Relaxed crystal structures

LaThC2 (R-3m), relaxed in r2SCAN:
{"group": "R-3m", "cell": {"a": 3.797, "c": 18.662}, "sites": [["Th", "3a", 0, 0, 0], ["La", "3b", 0, 0, 0.5], ["C", "6c", 0, 0, 0.2569]]}

Th2CO (R-3m), relaxed in r2SCAN:
{"group": "R-3m", "cell": {"a": 3.715, "c": 17.854}, "sites": [["Th", "6c", 0, 0, 0.2511], ["C", "3a", 0, 0, 0], ["O", "3b", 0, 0, 0.5]]}

ThPaC2 (R-3m), relaxed in r2SCAN:
{"group": "R-3m", "cell": {"a": 3.688, "c": 18.158}, "sites": [["Th", "3a", 0, 0, 0], ["Pa", "3b", 0, 0, 0.5], ["C", "6c", 0, 0, 0.241]]}

Th2SiC (R-3m), relaxed in r2SCAN:
{"group": "R-3m", "cell": {"a": 3.963, "c": 20.443}, "sites": [["Th", "6c", 0, 0, 0.2606], ["C", "3a", 0, 0, 0], ["Si", "3b", 0, 0, 0.5]]}

CeThC2 (R-3m), relaxed in r2SCAN:
{"group": "R-3m", "cell": {"a": 3.737, "c": 18.265}, "sites": [["Th", "3a", 0, 0, 0], ["Ce", "3b", 0, 0, 0.5], ["C", "6c", 0, 0, 0.2486]]}

ThC3 (R-3m), relaxed in r2SCAN:
{"group": "R-3m", "cell": {"a": 3.97, "c": 14.861}, "sites": [["Th", "3a", 0, 0, 0], ["C", "3b", 0, 0, 0.5], ["C", "6c", 0, 0, 0.4114]]}
